Relaxed surfaces of Zr5B8TlBi (P-6m2)

Miller indices refer to the conventional cell with roughly a = 3.2 Å, c = 45.1 Å. A slab's termination, or an adsorbate's site, needn't be the most stable one. Unless it was free, the lattice is the bulk crystal's, which may come from another functional.

A (0001) slab (16 B, 2 Bi, 2 Tl and 10 Zr atoms), relaxed in r2SCAN+rVV10 with the first 26 atoms held:
30
Lattice="3.2077 0 0 -1.6039 2.778 0 0 0 56.5339" pbc="T T F"
Zr 0 0 13.491
B 1.604 0.926 15.191
B 0 1.852 15.199
Zr 0 0 16.963
B 1.604 0.926 18.72
B 0 1.852 18.72
Zr 0 0 20.479
B 1.604 0.926 22.243
B 0 1.852 22.242
Zr 0 0 24.006
B 1.604 0.926 25.772
B 0 1.852 25.763
Zr 0 0 27.447
Tl 0 1.852 29.986
Zr 0 0 32.526
B 1.604 0.926 34.2
B 0 1.852 34.209
Zr 0 0 35.966
B 1.604 0.926 37.73
B 0 1.852 37.73
Zr 0 0 39.494
B 1.604 0.926 41.253
B 0 1.852 41.253
Zr 0 0 43.009
B 1.604 0.926 44.781
B 0 1.852 44.774
Tl 0 1.852 7.537
Bi 0 1.852 10.944
Zr 0 0 46.477
Bi 0 1.852 49.052

A (10-17) slab (80 B, 10 Bi, 10 Tl and 50 Zr atoms), relaxed in r2SCAN+rVV10 with the first 50 atoms held:
150
Lattice="3.2077 0 0 1.6039 48.9965 0 0 0 27.6463" pbc="T T F"
B 3.208 32.701 11.6
Bi 1.604 12.706 12.033
Tl 1.604 40.911 12.123
B 1.604 45.515 12.096
Bi 3.208 20.121 12.213
B 3.208 24.759 12.201
B 1.604 4.094 12.345
Zr 3.208 43.61 12.281
Zr 1.604 22.831 12.376
B 1.604 32.334 12.45
Zr 3.208 2.112 12.497
B 1.604 0.126 12.647
Zr 3.208 30.347 12.6
Zr 1.604 9.628 12.72
B 1.604 28.365 12.751
Zr 1.604 37.845 12.815
B 3.208 7.693 12.893
B 3.208 35.933 12.997
Tl 1.604 15.862 13.398
B 1.604 48.754 13.497
B 3.208 27.997 13.601
Zr 3.208 46.768 13.647
B 1.604 7.332 13.745
Zr 1.604 26.018 13.754
B 1.604 44.787 13.799
Zr 3.208 5.338 13.892
B 3.208 24.031 13.904
B 1.604 35.573 13.85
B 1.604 3.359 14.045
Zr 3.208 33.585 14
B 1.604 31.598 14.149
Bi 3.208 11.603 14.583
B 3.208 44.412 14.646
Tl 3.208 39.809 14.673
Bi 1.604 19.018 14.763
B 1.604 23.656 14.751
Zr 1.604 42.507 14.831
B 3.208 2.991 14.895
Zr 3.208 21.728 14.926
Zr 1.604 1.009 15.047
B 3.208 31.231 15
Zr 1.604 29.245 15.149
B 1.604 48.02 15.197
Zr 3.208 8.525 15.27
B 3.208 27.263 15.301
B 1.604 6.591 15.442
Zr 3.208 36.743 15.365
B 1.604 34.83 15.547
Tl 3.208 14.759 15.948
B 3.208 47.651 16.046
Zr 1.604 11.389 7.399
Zr 3.208 32.44 7.611
Zr 1.604 39.773 7.653
B 1.604 30.653 7.827
B 1.604 2.079 7.872
B 3.208 9.803 7.949
B 3.208 38.115 8.044
Tl 1.604 18.48 8.121
B 3.208 1.897 8.323
B 3.208 30.207 8.491
Zr 3.208 48.824 8.598
B 1.604 9.437 8.677
Bi 3.208 13.655 8.716
Zr 1.604 28.23 8.699
Zr 3.208 7.454 8.845
B 1.604 37.708 8.764
Zr 3.208 35.758 8.944
B 1.604 46.99 8.883
B 3.208 26.369 8.952
B 1.604 5.641 9.126
B 1.604 33.757 9.084
Bi 1.604 21.535 9.25
Tl 3.208 42.04 9.205
B 3.208 46.577 9.536
B 1.604 25.918 9.598
B 3.208 5.219 9.818
Zr 3.208 24.055 9.846
Zr 1.604 44.723 9.765
Zr 1.604 3.235 9.938
B 3.208 33.403 9.9
B 3.208 1.19 10.092
Zr 1.604 31.449 10.118
Zr 3.208 10.744 10.166
B 3.208 29.448 10.21
B 1.604 8.761 10.347
Zr 3.208 38.968 10.29
B 1.604 37.022 10.457
Tl 3.208 16.672 10.571
B 1.604 0.835 10.938
B 1.604 29.084 11.05
B 3.208 8.417 11.192
Zr 1.604 47.868 11.158
Zr 3.208 27.129 11.265
B 3.208 36.655 11.286
B 3.208 45.875 11.271
Zr 1.604 6.442 11.419
B 1.604 25.149 11.372
B 3.208 4.465 11.513
Zr 1.604 34.674 11.455
B 1.604 26.887 16.128
Zr 3.208 24.915 16.225
Zr 1.604 45.675 16.193
B 3.208 6.218 16.285
Zr 1.604 4.222 16.378
B 3.208 34.491 16.394
B 3.208 43.701 16.367
B 1.604 22.939 16.456
Zr 1.604 32.477 16.484
B 3.208 2.267 16.595
B 3.208 30.513 16.709
Tl 1.604 38.726 17.249
B 1.604 43.312 17.192
B 3.208 22.585 17.295
B 1.604 1.898 17.434
Bi 1.604 10.431 17.418
Zr 3.208 41.399 17.366
Zr 1.604 20.635 17.501
Zr 1.604 48.891 17.529
B 1.604 30.154 17.551
Zr 3.208 28.113 17.704
B 1.604 26.131 17.826
B 3.208 46.936 17.75
Zr 1.604 7.28 17.882
B 3.208 5.404 18.029
Zr 1.604 35.604 17.985
B 3.208 33.735 18.1
Bi 3.208 17.948 18.199
B 3.208 25.711 18.521
B 1.604 46.585 18.565
B 1.604 4.938 18.691
Zr 3.208 44.573 18.714
Zr 1.604 23.899 18.812
B 1.604 33.307 18.755
B 1.604 42.62 18.891
Zr 3.208 3.114 18.953
B 3.208 21.938 18.969
B 1.604 1.13 19.148
Zr 3.208 31.504 19.053
B 1.604 29.435 19.323
B 3.208 42.176 19.606
B 1.604 21.531 19.665
B 3.208 0.691 19.815
B 3.208 29.248 19.775
Tl 3.208 37.739 19.83
Bi 3.208 8.952 19.971
Zr 3.208 47.899 20.038
Zr 1.604 40.524 20.056
Zr 3.208 20.055 20.483
Tl 1.604 16.549 20.826
Bi 1.604 18.945 22.893

A (10-17) slab (80 B, 10 Bi, 10 Tl and 50 Zr atoms), relaxed in r2SCAN+rVV10 with the first 90 atoms held:
150
Lattice="3.2077 0 0 1.6039 48.9965 0 0 0 30.8044" pbc="T T F"
Bi 3.208 16.013 11.74
Tl 3.208 44.219 11.83
B 3.208 48.822 11.803
Bi 1.604 23.428 11.92
B 1.604 28.067 11.908
Zr 1.604 46.917 11.988
B 3.208 7.401 12.052
Zr 3.208 26.138 12.083
Zr 1.604 5.419 12.204
B 3.208 35.641 12.157
Zr 1.604 33.655 12.307
B 3.208 3.433 12.354
Zr 3.208 12.935 12.427
B 3.208 31.673 12.458
Zr 3.208 41.153 12.522
B 1.604 11.001 12.6
B 1.604 39.24 12.704
Tl 3.208 19.169 13.105
B 1.604 3.065 13.204
B 1.604 31.305 13.308
Zr 3.208 1.079 13.354
B 3.208 10.64 13.452
Zr 3.208 29.326 13.461
B 3.208 48.095 13.506
Zr 1.604 8.646 13.599
B 1.604 27.338 13.611
B 3.208 38.881 13.557
Zr 1.604 36.893 13.707
B 3.208 6.666 13.752
B 3.208 34.906 13.856
Bi 1.604 14.911 14.29
Tl 1.604 43.116 14.38
B 1.604 47.72 14.353
Bi 3.208 22.326 14.47
B 3.208 26.964 14.458
Zr 3.208 45.815 14.538
B 1.604 6.299 14.602
Zr 1.604 25.036 14.633
B 1.604 34.539 14.707
Zr 3.208 4.317 14.754
B 1.604 2.331 14.904
Zr 3.208 32.552 14.856
Zr 1.604 11.833 14.977
B 1.604 30.57 15.008
B 3.208 9.898 15.149
Zr 1.604 40.05 15.072
B 3.208 38.138 15.254
Tl 1.604 18.067 15.655
B 3.208 1.962 15.753
B 3.208 30.202 15.858
Zr 3.208 48.973 15.903
B 1.604 9.537 16.002
Zr 1.604 28.223 16.011
Zr 3.208 7.543 16.149
B 1.604 37.778 16.107
B 1.604 46.992 16.056
B 3.208 26.236 16.161
B 1.604 5.564 16.302
Zr 3.208 35.79 16.256
B 1.604 33.803 16.406
Bi 3.208 13.808 16.84
Tl 3.208 42.014 16.93
B 3.208 46.617 16.903
Bi 1.604 21.223 17.02
B 1.604 25.862 17.008
Zr 1.604 44.712 17.088
B 3.208 5.196 17.152
Zr 3.208 23.933 17.183
Zr 1.604 3.214 17.304
B 3.208 33.436 17.256
Zr 1.604 31.45 17.406
B 3.208 1.228 17.454
Zr 3.208 10.73 17.527
B 3.208 29.468 17.558
Zr 3.208 38.948 17.622
B 1.604 8.796 17.699
B 1.604 37.035 17.804
Tl 3.208 16.964 18.205
B 1.604 0.86 18.303
B 1.604 29.1 18.408
Zr 1.604 47.87 18.453
B 3.208 8.435 18.552
Zr 3.208 27.121 18.561
B 3.208 45.89 18.606
Zr 1.604 6.441 18.699
B 1.604 25.133 18.71
B 3.208 36.676 18.657
Zr 1.604 34.688 18.806
B 3.208 4.461 18.852
B 3.208 32.701 18.956
B 1.604 12.975 7.874
B 1.604 41.206 7.964
B 3.208 12.785 8.315
B 3.208 41.007 8.411
Zr 1.604 10.691 8.538
Zr 1.604 38.93 8.637
B 3.208 8.879 8.837
B 3.208 37.108 8.938
B 1.604 8.455 9.508
B 1.604 36.691 9.605
Zr 3.208 6.456 9.659
Zr 3.208 34.693 9.763
B 1.604 4.618 9.937
Zr 1.604 14.004 9.922
B 1.604 32.857 10.039
Zr 1.604 42.219 10
B 3.208 12.06 10.053
B 3.208 40.287 10.157
B 3.208 4.162 10.612
B 3.208 32.401 10.717
Zr 1.604 2.156 10.833
B 1.604 11.708 10.898
Zr 1.604 30.393 10.94
B 1.604 39.94 11
B 3.208 0.256 11.096
Zr 3.208 9.734 11.113
B 1.604 7.737 11.203
B 3.208 28.508 11.201
Zr 3.208 37.975 11.214
B 1.604 35.972 11.307
B 1.604 45.518 19.46
B 1.604 3.979 19.564
B 3.208 24.787 19.56
Tl 1.604 40.902 19.553
Zr 3.208 43.588 19.598
B 1.604 32.256 19.661
Zr 3.208 2.145 19.829
Zr 1.604 22.845 19.782
Bi 1.604 12.309 19.883
Zr 3.208 30.401 19.946
B 1.604 0.121 20.06
Zr 1.604 9.342 20.115
B 1.604 28.395 20.138
Zr 1.604 37.828 20.154
Bi 3.208 20.174 20.485
B 1.604 48.664 20.736
B 3.208 27.95 20.823
Zr 3.208 46.804 20.998
Zr 1.604 26.122 21.109
B 1.604 44.787 21.144
B 3.208 24.154 21.237
Bi 3.208 6.958 21.52
B 3.208 44.307 21.839
B 1.604 23.749 21.939
Tl 3.208 39.821 22.11
Zr 1.604 42.666 22.283
Tl 3.208 10.267 22.767
Zr 3.208 22.288 22.775
Tl 1.604 18.762 23.094
Bi 1.604 21.15 25.17

A (10-16) slab (64 B, 8 Bi, 8 Tl and 40 Zr atoms), relaxed in r2SCAN+rVV10 with the first 63 atoms held:
120
Lattice="3.2077 0 0 0 47.9618 0 0 0 29.3084" pbc="T T F"
B 0 39.505 12.184
B 1.604 31.927 12.338
B 0 7.99 12.354
Zr 0 13.536 12.435
Zr 1.604 37.528 12.439
B 1.604 0.412 12.508
Zr 1.604 6.019 12.611
Zr 0 29.958 12.596
B 1.604 11.613 12.71
B 0 35.551 12.694
Tl 0 19.797 12.78
Tl 1.604 43.778 12.78
Zr 0 46.481 12.794
B 0 4.044 12.867
B 1.604 27.982 12.851
B 0 11.298 13.58
B 1.604 35.23 13.562
Zr 1.604 40.754 13.634
B 1.604 3.721 13.735
B 0 27.653 13.717
Zr 1.604 9.315 13.833
Zr 0 33.254 13.818
B 0 38.853 13.918
Zr 0 1.746 13.99
Bi 0 23.022 13.975
Zr 1.604 25.737 13.994
B 0 7.346 14.091
B 1.604 31.283 14.075
Bi 1.604 15.608 14.19
B 1.604 47.738 14.248
B 1.604 38.54 14.789
B 0 30.961 14.943
B 1.604 7.025 14.959
Zr 1.604 12.571 15.04
Zr 0 36.562 15.043
B 0 47.408 15.113
Zr 0 5.053 15.216
Zr 1.604 28.993 15.201
B 0 10.648 15.314
B 1.604 34.586 15.299
Tl 1.604 18.832 15.385
Tl 0 42.813 15.385
Zr 1.604 45.516 15.399
B 1.604 3.078 15.472
B 0 27.016 15.456
B 1.604 10.333 16.185
B 0 34.265 16.167
Zr 0 39.788 16.239
B 0 2.756 16.34
B 1.604 26.688 16.321
Zr 0 8.349 16.438
Zr 1.604 32.289 16.422
B 1.604 37.888 16.522
Zr 1.604 0.78 16.595
Bi 1.604 22.056 16.58
Zr 0 24.772 16.599
B 1.604 6.381 16.696
B 0 30.318 16.679
Bi 0 14.642 16.795
B 0 46.773 16.853
B 0 37.574 17.394
B 1.604 29.996 17.548
B 0 6.059 17.564
B 1.604 13.247 7.811
B 0 13.091 8.284
Zr 1.604 11.047 8.658
B 0 9.259 9.07
B 0 40.592 9.071
B 1.604 40.415 9.526
B 1.604 8.883 9.759
Zr 1.604 14.411 9.784
Zr 0 38.35 9.845
Zr 0 6.91 10.019
B 0 12.503 10.089
B 1.604 36.53 10.231
B 1.604 5.091 10.397
B 0 36.153 10.93
B 1.604 12.218 10.958
Zr 0 41.713 11.046
B 0 4.671 11.09
Bi 0 16.645 11.13
Zr 1.604 34.171 11.23
Zr 0 10.263 11.292
B 1.604 39.792 11.311
Zr 1.604 2.681 11.416
B 1.604 8.273 11.491
B 0 32.355 11.618
B 0 0.804 11.783
Zr 0 11.581 17.633
Zr 1.604 35.564 17.612
Zr 0 28.033 17.744
B 1.604 46.445 17.727
Zr 1.604 4.138 17.82
B 0 33.615 17.938
Zr 0 44.526 17.951
B 0 2.12 18.136
B 1.604 26.085 18.077
Tl 1.604 41.824 18.112
Tl 0 17.759 18.369
B 1.604 33.206 18.64
B 1.604 1.694 18.824
Zr 1.604 38.79 18.837
B 0 25.773 18.93
Zr 0 31.369 19.012
Zr 1.604 23.853 19.243
Zr 0 47.813 19.186
B 1.604 29.381 19.292
B 1.604 45.796 19.443
Tl 1.604 14.524 19.834
Bi 0 21.148 19.804
B 0 28.974 19.982
B 0 45.353 20.159
Bi 1.604 11.421 20.273
Zr 1.604 27.179 20.375
B 0 25.228 20.65
Tl 0 40.874 20.719
Zr 1.604 43.737 20.699
B 1.604 24.845 21.38
Zr 0 23.335 22.121
Bi 1.604 20.863 23.018

A (10-16) slab (64 B, 8 Bi, 8 Tl and 40 Zr atoms), relaxed in r2SCAN+rVV10 with the first 45 atoms held:
120
Lattice="3.2077 0 0 0 47.9618 0 0 0 25.4231" pbc="T T F"
B 0 36.196 11.232
B 1.604 12.264 11.25
Zr 0 41.719 11.304
B 0 4.686 11.405
B 1.604 28.618 11.387
Zr 0 10.28 11.503
Zr 1.604 34.22 11.488
Bi 1.604 23.987 11.645
B 1.604 39.819 11.588
Zr 1.604 2.711 11.66
Zr 0 26.702 11.664
B 0 32.249 11.745
B 1.604 8.312 11.761
B 0 0.742 11.918
Bi 0 16.573 11.86
B 0 39.505 12.459
B 0 7.99 12.629
B 1.604 31.927 12.613
Zr 0 13.536 12.71
Zr 1.604 37.528 12.714
B 1.604 0.412 12.783
Zr 1.604 6.019 12.886
Zr 0 29.958 12.871
B 1.604 11.613 12.985
B 0 35.551 12.969
B 0 4.044 13.142
Tl 0 19.797 13.055
B 1.604 27.982 13.126
Tl 1.604 43.778 13.055
Zr 0 46.481 13.069
B 1.604 35.23 13.837
B 0 11.298 13.855
Zr 1.604 40.754 13.909
B 1.604 3.721 14.01
B 0 27.653 13.991
Zr 1.604 9.315 14.108
Zr 0 33.254 14.092
B 0 38.853 14.192
Zr 0 1.746 14.265
Bi 0 23.022 14.25
Zr 1.604 25.737 14.269
B 1.604 31.283 14.349
B 0 7.346 14.366
Bi 1.604 15.608 14.465
B 1.604 47.738 14.523
Zr 0 15 7.261
Tl 0 22.121 7.635
Tl 1.604 45.68 7.592
Zr 0 0.615 7.804
B 1.604 2.266 7.764
Zr 1.604 7.856 7.786
Zr 0 31.816 7.777
B 1.604 13.442 7.91
B 0 6.113 8.105
B 1.604 30.036 8.079
B 0 37.279 8.101
Bi 1.604 17.327 8.397
Bi 0 25.229 8.632
B 1.604 37.11 8.574
Zr 1.604 42.524 8.576
B 0 13.14 8.686
B 1.604 5.682 8.792
B 0 29.635 8.757
Zr 0 35.091 8.934
Zr 0 3.677 8.994
Zr 1.604 11.218 8.955
Zr 1.604 27.787 9.063
B 0 40.88 9.101
B 0 9.244 9.2
B 1.604 33.156 9.189
B 1.604 1.702 9.391
B 1.604 40.511 9.845
B 1.604 8.921 10.027
B 0 32.846 10.024
Zr 1.604 14.518 10.078
Tl 1.604 20.371 10.123
Zr 0 38.515 10.094
B 0 1.364 10.204
Zr 1.604 30.925 10.339
Tl 0 44.711 10.299
Zr 0 6.988 10.352
B 0 12.579 10.401
B 1.604 36.5 10.365
B 1.604 4.998 10.534
B 0 28.955 10.548
Zr 1.604 47.429 10.47
B 1.604 38.532 15.03
B 1.604 7.038 15.242
B 0 30.977 15.215
Zr 0 36.567 15.246
B 0 47.453 15.349
Zr 1.604 12.489 15.384
Zr 0 5.009 15.498
Zr 1.604 28.966 15.483
B 0 10.641 15.618
B 1.604 34.644 15.562
B 0 27.007 15.737
B 1.604 3.04 15.779
Tl 0 42.848 15.88
Zr 1.604 45.586 15.918
Tl 1.604 19.127 16.117
B 1.604 10.247 16.318
B 0 34.335 16.399
B 0 2.662 16.481
B 1.604 26.595 16.464
Zr 0 39.732 16.458
Zr 1.604 32.394 16.648
Zr 0 8.463 16.692
B 1.604 37.891 16.829
Zr 1.604 0.803 16.884
B 1.604 6.408 17.046
Zr 0 24.937 16.965
B 0 30.373 17.011
B 0 46.958 17.009
Bi 0 14.451 17.226
Bi 1.604 22.334 17.441
B 0 6.232 17.507
B 1.604 30.219 17.486
B 0 37.489 17.501
Zr 1.604 35.695 17.802

A (10-15) slab (64 B, 8 Bi, 8 Tl and 40 Zr atoms), relaxed in r2SCAN+rVV10 with the first 55 atoms held:
120
Lattice="3.2077 0 0 1.6039 47.0685 0 0 0 28.1903" pbc="T T F"
Zr 1.604 8.344 11.704
Bi 1.604 14.647 11.713
B 1.604 33.657 11.769
B 1.604 2.753 11.916
Zr 1.604 28.068 11.981
B 3.208 6.393 12.071
Zr 3.208 0.795 12.28
B 3.208 26.108 12.345
Zr 3.208 38.904 12.421
B 3.208 45.911 12.647
Zr 1.604 11.662 12.729
Tl 1.604 17.933 12.728
B 3.208 33.385 12.654
B 1.604 37.022 12.809
B 1.604 6.12 12.956
Zr 1.604 31.426 13.019
B 3.208 9.757 13.11
B 1.604 25.828 13.228
Zr 3.208 4.166 13.321
B 3.208 29.472 13.384
B 1.604 45.63 13.529
Zr 3.208 23.93 13.611
B 1.604 2.208 13.686
Bi 1.604 21.218 13.742
B 3.208 36.757 13.696
Zr 3.208 43.757 13.919
B 1.604 9.491 13.997
Zr 1.604 34.797 14.06
Tl 1.604 41.057 14.055
B 1.604 29.199 14.269
Zr 3.208 7.524 14.359
Bi 3.208 13.827 14.367
B 3.208 32.838 14.424
B 3.208 1.934 14.57
Zr 3.208 27.248 14.635
B 1.604 5.573 14.725
Zr 3.208 47.044 14.935
B 1.604 25.288 14.999
Zr 1.604 38.084 15.075
B 1.604 32.565 15.309
B 1.604 45.092 15.301
Zr 3.208 10.842 15.383
Tl 3.208 17.113 15.382
B 3.208 36.202 15.463
B 3.208 5.3 15.61
Zr 3.208 30.606 15.673
B 1.604 8.937 15.764
B 3.208 25.008 15.882
Zr 1.604 3.346 15.976
B 1.604 28.653 16.038
B 3.208 44.81 16.183
B 3.208 1.388 16.34
Zr 1.604 23.11 16.265
Bi 3.208 20.398 16.396
B 1.604 35.937 16.35
B 1.604 38.436 7.85
B 3.208 11.215 8.171
B 3.208 38.29 8.323
B 1.604 11.082 8.631
Zr 1.604 36.269 8.787
Zr 3.208 9.02 9.064
B 3.208 34.498 9.293
B 1.604 7.236 9.556
Zr 1.604 39.665 9.754
B 1.604 26.766 10.049
B 1.604 34.158 9.995
Zr 3.208 12.449 10.106
B 3.208 37.781 10.154
B 3.208 6.886 10.271
B 1.604 46.566 10.34
B 1.604 10.543 10.444
Zr 3.208 32.203 10.386
B 3.208 26.615 10.528
Zr 1.604 4.922 10.689
Bi 3.208 22.074 10.751
B 3.208 46.426 10.824
B 1.604 30.402 10.855
Zr 1.604 24.678 11.003
B 1.604 37.532 11.031
B 3.208 3.127 11.168
Tl 3.208 41.892 11.173
B 3.208 10.284 11.323
Zr 1.604 44.507 11.291
Zr 3.208 35.607 11.464
B 3.208 30.048 11.59
B 3.208 8.685 16.547
Zr 1.604 42.925 16.623
Zr 3.208 33.939 16.676
Tl 3.208 40.212 16.801
B 3.208 28.401 16.918
Zr 1.604 6.684 17.035
B 1.604 32.02 17.13
B 1.604 1.126 17.216
Zr 1.604 26.423 17.219
B 3.208 4.718 17.435
Bi 1.604 12.702 17.544
Zr 1.604 46.22 17.526
B 3.208 24.509 17.642
Zr 3.208 37.223 17.722
B 3.208 31.643 17.843
B 3.208 44.309 17.968
Zr 1.604 9.749 18.072
B 1.604 4.328 18.156
Zr 1.604 29.805 18.303
Tl 1.604 16.518 18.355
B 1.604 24.249 18.49
Zr 3.208 2.532 18.604
B 3.208 27.844 18.713
B 1.604 44.056 18.826
Zr 3.208 22.398 18.944
B 1.604 0.573 19.018
Zr 3.208 42.22 19.292
B 1.604 27.479 19.418
Tl 1.604 39.433 19.473
Bi 1.604 19.876 19.637
B 3.208 0.216 19.726
Bi 3.208 7.586 19.764
Zr 3.208 25.712 19.827
Zr 3.208 45.512 20.143
Tl 3.208 11.021 20.621

A (10-14) slab (64 B, 8 Bi, 8 Tl and 40 Zr atoms), relaxed in r2SCAN+rVV10 with the first 46 atoms held:
120
Lattice="3.2077 0 0 0 46.3249 0 0 0 25.8526" pbc="T T F"
Bi 1.604 23.613 11.027
B 0 35.253 11.042
B 1.604 8.495 11.107
B 0 12.135 11.053
B 1.604 31.611 11.096
B 1.604 1.212 11.215
Zr 1.604 40.528 11.391
Zr 0 6.565 11.584
Zr 0 29.684 11.573
B 1.604 35.031 11.941
B 0 38.671 11.886
B 1.604 11.92 11.953
B 1.604 27.749 12.049
B 0 0.982 12.112
B 1.604 4.631 12.06
Bi 0 16.27 12.075
Zr 0 9.977 12.427
Zr 0 33.097 12.417
Zr 1.604 45.459 12.61
B 1.604 38.458 12.787
B 1.604 8.05 12.905
Tl 0 19.609 12.899
B 0 27.52 12.946
B 1.604 31.167 12.894
Tl 0 42.771 12.899
B 0 4.408 12.959
Zr 0 13.348 13.26
Zr 0 36.522 13.263
Zr 1.604 2.474 13.435
Zr 1.604 25.647 13.437
B 1.604 11.468 13.75
Bi 0 22.947 13.724
B 1.604 34.587 13.739
B 0 7.828 13.804
B 0 30.945 13.793
B 0 0.546 13.912
Zr 0 39.861 14.088
Zr 1.604 5.898 14.281
Zr 1.604 29.018 14.27
B 0 34.365 14.638
B 1.604 38.005 14.583
B 0 11.253 14.65
B 0 27.082 14.746
B 1.604 0.315 14.809
B 0 3.964 14.757
Bi 1.604 15.604 14.771
Tl 0 21.394 7.267
Zr 0 14.292 7.718
Bi 0 24.633 7.778
B 1.604 9.214 7.876
B 1.604 32.369 7.863
Zr 0 37.791 7.986
Zr 1.604 27.137 8.084
Zr 1.604 3.732 8.167
B 0 9.094 8.363
B 0 32.254 8.354
B 1.604 12.82 8.503
B 1.604 36.048 8.489
Bi 1.604 16.725 8.604
B 0 1.985 8.666
Zr 0 41.047 8.704
Zr 1.604 7.129 8.943
Zr 1.604 30.287 8.943
B 0 35.742 9.232
B 1.604 39.281 9.245
B 0 12.587 9.308
B 1.604 1.663 9.38
B 0 5.235 9.417
B 0 28.416 9.427
Zr 1.604 10.653 9.732
Zr 1.604 33.817 9.709
Tl 1.604 19.94 9.944
Tl 1.604 43.469 9.867
Zr 0 46.181 9.914
B 0 39.078 10.11
B 0 8.693 10.211
B 0 31.837 10.202
B 1.604 5.021 10.281
B 1.604 28.178 10.276
Zr 1.604 14.061 10.568
Zr 1.604 37.196 10.638
Zr 0 26.294 10.693
Zr 0 3.148 10.809
Zr 1.604 32.424 15.036
Zr 1.604 9.301 15.051
Zr 0 44.768 15.257
B 0 37.807 15.491
B 0 7.427 15.581
B 1.604 26.859 15.639
B 0 30.543 15.578
B 1.604 3.752 15.65
Tl 1.604 42.136 15.655
Zr 1.604 12.578 16.041
Tl 1.604 19.037 15.981
Zr 1.604 35.799 15.962
Zr 0 1.783 16.147
Zr 0 24.958 16.216
B 1.604 7.209 16.443
B 1.604 30.336 16.437
B 0 33.865 16.425
B 0 10.747 16.482
B 1.604 46.158 16.57
Bi 1.604 22.358 16.819
Zr 1.604 39.27 16.849
Zr 0 5.311 16.917
Zr 0 28.415 16.905
B 1.604 10.415 17.208
B 1.604 33.557 17.181
B 0 37.34 17.341
B 0 45.849 17.355
B 1.604 3.349 17.503
B 1.604 26.48 17.5
Bi 0 14.752 17.631
Zr 0 8.691 17.697
Zr 0 31.85 17.687
B 1.604 37.198 17.821
B 0 3.243 17.996
B 0 26.364 18.001
Zr 1.604 44.335 18.101
Tl 0 41.59 18.401

A (10-12) slab (64 B, 8 Bi, 8 Tl and 40 Zr atoms), relaxed in r2SCAN+rVV10 with the first 49 atoms held:
120
Lattice="3.2077 0 0 0 45.3143 0 0 0 27.3935" pbc="T T F"
Zr 0 8.755 11.448
Zr 1.604 31.368 11.442
Bi 0 25.275 11.623
B 0 40.224 11.603
B 1.604 3.396 11.719
Zr 0 12.243 11.879
Zr 1.604 34.857 11.873
B 0 29.503 12.145
B 1.604 6.891 12.15
Zr 0 15.69 12.304
Zr 1.604 38.358 12.306
B 0 3.274 12.637
B 1.604 10.387 12.582
B 0 32.998 12.577
Zr 1.604 41.772 12.728
B 1.604 13.881 13.014
B 0 36.493 13.008
B 0 6.777 13.069
B 1.604 29.382 13.063
Zr 1.604 1.499 13.35
B 0 39.988 13.44
B 0 10.273 13.501
Bi 1.604 18.109 13.536
B 1.604 32.884 13.496
Zr 1.604 4.913 13.772
Zr 0 27.581 13.773
B 0 13.775 13.934
B 1.604 36.38 13.927
Tl 1.604 21.522 13.958
Tl 0 44.179 13.958
Zr 1.604 8.414 14.205
Zr 0 31.027 14.199
Bi 1.604 24.934 14.38
B 1.604 39.883 14.36
B 0 3.056 14.476
Zr 1.604 11.903 14.636
Zr 0 34.516 14.63
B 0 6.551 14.907
B 1.604 29.162 14.902
Zr 1.604 15.349 15.061
Zr 0 38.017 15.063
B 0 10.046 15.339
B 1.604 32.657 15.334
B 1.604 2.934 15.394
Zr 0 41.432 15.485
B 1.604 6.436 15.826
B 0 13.541 15.771
B 0 29.042 15.82
B 1.604 36.153 15.765
B 1.604 14.4 7.851
B 0 40.549 8.3
B 0 14.37 8.362
Zr 1.604 9.017 8.787
B 1.604 40.497 8.808
Zr 1.604 12.51 9.172
Zr 0 35.104 9.219
B 0 3.651 9.336
B 0 7.368 9.484
Zr 1.604 15.967 9.519
Zr 0 38.63 9.594
B 1.604 3.6 9.836
B 1.604 29.723 9.78
B 0 10.673 9.864
B 1.604 33.454 9.919
Zr 0 42.085 9.965
B 0 14.194 10.245
B 1.604 7.157 10.281
Bi 0 18.446 10.28
B 0 29.669 10.274
B 1.604 36.781 10.288
Zr 0 1.785 10.629
B 1.604 10.569 10.747
B 0 33.238 10.713
B 1.604 40.316 10.691
Zr 0 5.309 10.989
Tl 0 21.778 10.97
Tl 1.604 44.509 10.989
Zr 1.604 27.851 11.091
B 1.604 14.098 11.155
B 0 36.675 11.171
Zr 0 1.145 16.145
B 0 32.541 16.223
B 1.604 39.671 16.189
B 1.604 9.934 16.264
Zr 0 4.542 16.464
B 1.604 13.464 16.574
Zr 1.604 27.274 16.582
B 0 36.042 16.68
Bi 0 17.566 16.827
Tl 1.604 43.83 16.804
Zr 1.604 30.676 16.879
Zr 0 8.003 16.96
Tl 0 21.125 16.987
B 0 39.566 17.075
B 1.604 2.736 17.233
Zr 0 11.644 17.417
Zr 1.604 34.133 17.395
Bi 0 24.699 17.604
B 1.604 6.163 17.678
B 0 28.895 17.652
Zr 1.604 37.733 17.748
Zr 0 14.782 17.89
B 0 2.635 18.118
B 1.604 9.699 18.141
B 0 32.295 18.086
Zr 1.604 41.071 18.228
B 0 5.954 18.453
B 1.604 28.801 18.521
B 0 9.626 18.632
B 0 35.849 18.563
Zr 1.604 0.913 18.904
B 1.604 32.091 18.866
B 1.604 35.781 19.061
Zr 1.604 4.286 19.168
Zr 0 27.176 19.447
Zr 0 30.453 19.596
Tl 0 43.526 19.569
Bi 1.604 13.077 19.988
Tl 1.604 16.604 20.161
Bi 1.604 25.023 20.895
